Relaxed surfaces of Ba2TiHfO6 (Fm-3m)

Miller indices refer to the conventional cell with roughly a = 8.2 Å. A slab's termination, or an adsorbate's site, needn't be the most stable one. Unless it was free, the lattice is the bulk crystal's, which may come from another functional.

A (100) slab (6 Ba, 3 Hf, 18 O and 3 Ti atoms), relaxed in r2SCAN with the first 10 atoms held:
30
Lattice="5.773 0 0 0 5.773 0 0 0 26.0571" pbc="T T F"
Hf 0 0 11.982
O 1.48 1.48 11.982
O 4.293 1.48 11.982
Ti 2.887 2.887 11.982
O 1.48 4.293 11.982
O 4.293 4.293 11.982
Ba 2.887 0 14.023
Ba 0 2.887 14.023
O 2.887 2.887 13.972
O 0 0 14.075
O 1.4 1.4 7.922
O 4.373 1.4 7.922
O 1.4 4.373 7.922
O 4.373 4.373 7.922
Ti 0 0 8.042
Hf 2.887 2.887 7.958
Ba 2.887 0 9.829
Ba 0 2.887 9.829
O 0 0 9.891
O 2.887 2.887 9.934
Ti 0 0 16.148
O 1.41 1.41 16.11
O 4.363 1.41 16.11
Hf 2.887 2.887 16.103
O 1.41 4.363 16.11
O 4.363 4.363 16.11
O 0 0 18.032
Ba 2.887 0 18.01
Ba 0 2.887 18.01
O 2.887 2.887 18.149

A (210) slab (12 Ba, 6 Hf, 36 O and 6 Ti atoms), relaxed in r2SCAN:
60
Lattice="8.1643 0 0 -4.0822 9.128 0 0 0 26.7536" pbc="T T F"
O 3.384 6.547 7.095
Ba 2.161 8.551 7.725
O 0.999 4.754 8.026
O -1.875 5.413 8.465
Hf 4.363 5.941 8.583
O 4.249 1.172 8.838
O -0.168 1.013 8.913
Ti -0.107 5.63 8.974
Ba 2.008 2.72 9.362
O 0.332 7.385 9.465
Ba 6.046 2.828 9.748
O 4.068 7.447 9.79
O 3.796 4.558 9.867
Hf 4.076 0.113 10.445
Ti 0.005 0.184 10.481
O 2.02 0.062 10.643
O -0.022 4.748 10.608
O 6.189 0.065 10.733
O 0.034 1.881 11.479
Ba 2.165 6.446 11.498
O 4.096 1.911 11.622
Ba -2.109 6.501 11.627
O 2.118 3.723 12.437
O 6.036 3.736 12.354
Hf 0.024 3.671 12.459
O -0.016 8.12 12.466
O 4.122 8.232 12.53
Ti 4.049 3.547 12.628
O 4.106 5.44 13.229
Ba 1.984 0.92 13.371
Ba 6.181 0.905 13.383
O -0.024 5.514 13.524
Ti 0.034 7.407 14.126
O -0.04 2.722 14.223
O 4.098 2.834 14.287
O 1.965 7.23 14.317
Hf 4.058 7.283 14.295
O -1.954 7.218 14.399
Ba -1.974 4.452 15.127
O -0.014 9.043 15.132
Ba 1.917 4.508 15.256
O 4.048 9.073 15.275
O 1.975 1.76 16.021
O 6.144 1.763 16.111
O 4.104 6.205 16.145
Ti -0.005 1.642 16.273
Hf 4.088 1.713 16.309
O 0.286 6.396 16.887
O 0.015 3.506 16.964
Ba -1.964 8.126 17.006
O 3.75 3.569 17.289
Ba 2.074 8.233 17.392
O 0.168 0.812 17.84
Ti 4.189 5.323 17.78
O 3.915 0.654 17.915
Hf -0.281 5.013 18.171
O -2.208 5.54 18.289
O 3.083 6.199 18.728
Ba 1.921 2.403 19.028
O 0.698 4.407 19.658

A (211) slab (14 Ba, 7 Hf, 42 O and 7 Ti atoms), relaxed in r2SCAN:
70
Lattice="5.773 0 0 0 14.141 0 0 0 27.5079" pbc="T T F"
O 2.968 1.295 7.492
O 2.972 8.51 7.651
Ba 2.971 13.17 8.464
Ba 2.971 6.121 8.614
Hf 2.97 2.493 8.939
O 0.083 6.072 8.942
O 0.076 13.23 8.897
Ti 2.969 9.549 9.025
O 1.459 3.64 9.453
O 4.482 3.64 9.451
O 1.522 10.603 9.461
O 4.415 10.602 9.464
Ti 0.083 4.856 10.226
Hf 0.083 11.89 10.28
O 2.971 1.15 10.372
O 2.968 8.264 10.367
Ba 0.084 1.222 10.475
Ba 0.083 8.282 10.482
O 1.52 5.88 11.216
O 4.417 5.88 11.215
O 1.588 12.987 11.297
O 4.349 12.986 11.299
O 0.082 3.548 12.064
Ba 2.97 3.57 12.141
Hf 2.969 7.028 12.097
O 0.082 10.562 12.138
Ti 2.971 14.087 12.083
Ba 2.969 10.654 12.155
O 1.574 1.149 12.863
O 4.363 1.148 12.864
O 1.498 8.275 12.92
O 4.44 8.275 12.92
Ba 0.083 5.875 13.744
O 2.969 13.002 13.716
Hf 0.084 2.357 13.754
O 2.969 5.853 13.792
Ti 0.082 9.427 13.754
Ba 0.083 12.98 13.764
O 1.574 3.565 14.644
O 4.363 3.565 14.644
O 1.498 10.58 14.588
O 4.44 10.58 14.588
Ba 2.97 1.144 15.367
O 0.082 1.165 15.444
Ti 2.971 4.768 15.425
Ba 2.969 8.201 15.353
O 0.082 8.293 15.37
Hf 2.969 11.827 15.411
O 1.588 5.867 16.211
O 4.349 5.868 16.209
O 1.52 12.975 16.292
O 4.417 12.975 16.293
Ba 0.084 3.492 17.032
Ba 0.083 10.572 17.026
O 2.971 3.564 17.136
O 2.968 10.59 17.141
Hf 0.083 6.965 17.228
Ti 0.083 13.998 17.282
O 1.522 8.252 18.047
O 4.415 8.253 18.044
O 1.459 1.074 18.055
O 4.482 1.074 18.057
Ti 2.969 9.306 18.483
Hf 2.97 2.221 18.569
O 0.076 5.624 18.611
O 0.083 12.783 18.566
Ba 2.971 12.734 18.894
Ba 2.971 5.685 19.044
O 2.972 10.345 19.857
O 2.968 3.419 20.016

A (110) slab (8 Ba, 4 Hf, 24 O and 4 Ti atoms), relaxed in r2SCAN:
40
Lattice="5.773 0 0 0 8.1643 0 0 0 27.4192" pbc="T T F"
O 1.125 0 8.249
O 4.319 4.082 8.269
Ba 5.715 2.066 9.24
Ba 5.715 6.098 9.24
O 2.852 2.078 9.424
O 2.852 6.086 9.424
Hf 2.608 0 9.455
Ti 3.084 4.082 9.506
O 1.242 4.082 10.555
O 4.499 0 10.695
O 4.138 4.082 10.993
O 1.513 0 11.054
Ti 5.653 0 12.218
O 5.745 1.988 12.241
Hf 0.064 4.082 12.239
O 5.745 6.176 12.241
Ba 2.866 2.031 12.311
Ba 2.866 6.133 12.311
O 4.279 0 13.566
O 1.559 4.082 13.612
O 1.328 0 13.807
O 4.381 4.082 13.853
Ba 0.021 2.051 15.108
Ba 0.021 6.113 15.108
Hf 2.823 0 15.181
O 2.914 2.094 15.178
Ti 3.006 4.082 15.201
O 2.914 6.071 15.178
O 4.522 0 16.427
O 1.373 4.082 16.366
O 4.161 4.082 16.724
O 1.645 0 16.865
Ti 5.575 0 17.913
O 0.035 2.004 17.995
Hf 0.279 4.082 17.964
O 0.035 6.161 17.995
Ba 2.944 2.016 18.179
Ba 2.944 6.148 18.179
O 4.34 0 19.15
O 1.761 4.082 19.171

A (100) slab (12 Ba, 6 Hf, 36 O and 6 Ti atoms), relaxed in r2SCAN:
60
Lattice="5.773 0 0 0 11.5461 0 0 0 28.1498" pbc="T T F"
O 0 11.303 7.867
O 2.887 8.874 8.017
Ba 2.887 11.487 8.031
Ba 0 8.736 8.051
Hf 0 0.104 9.799
O 1.407 7.244 9.842
O 4.366 7.244 9.842
Ti 2.887 8.575 9.793
O 1.557 1.497 9.861
O 4.216 1.497 9.861
O 1.495 4.268 10.026
O 4.278 4.268 10.026
O 1.461 10.095 9.997
O 4.312 10.095 9.997
Hf 0 5.701 10.108
Ti 2.887 2.946 10.173
Ba 2.887 11.444 11.947
O 2.887 2.831 11.989
Ba 0 2.867 12.025
O 0 5.8 12.021
Ba 2.887 5.853 12.027
O 2.887 8.581 12
Ba 0 8.696 11.962
O 0 0.094 12.082
Ti 0 11.537 13.945
O 1.409 4.352 14.031
O 4.364 4.352 14.031
O 1.396 10.16 14.034
O 4.377 10.16 14.034
O 1.409 1.422 14.119
O 4.364 1.422 14.119
Hf 2.887 2.887 14.075
O 1.396 7.159 14.116
O 4.377 7.159 14.116
Hf 2.887 8.66 14.075
Ti 0 5.782 14.205
Ba 0 2.906 16.125
O 0 5.679 16.068
O 2.887 8.738 16.15
O 0 11.519 16.128
Ba 2.887 11.466 16.123
O 2.887 2.942 16.16
Ba 2.887 5.875 16.203
Ba 0 8.623 16.188
Hf 0 0.072 18.042
Ti 2.887 2.827 17.976
O 1.495 1.505 18.124
O 4.278 1.505 18.124
O 1.461 7.224 18.153
O 4.312 7.224 18.153
O 1.557 4.276 18.289
O 4.216 4.276 18.289
O 1.407 10.075 18.308
O 4.366 10.075 18.308
Hf 0 5.669 18.351
Ti 2.887 8.744 18.357
Ba 2.887 5.833 20.118
O 2.887 8.445 20.133
Ba 0 8.583 20.099
O 0 6.016 20.283
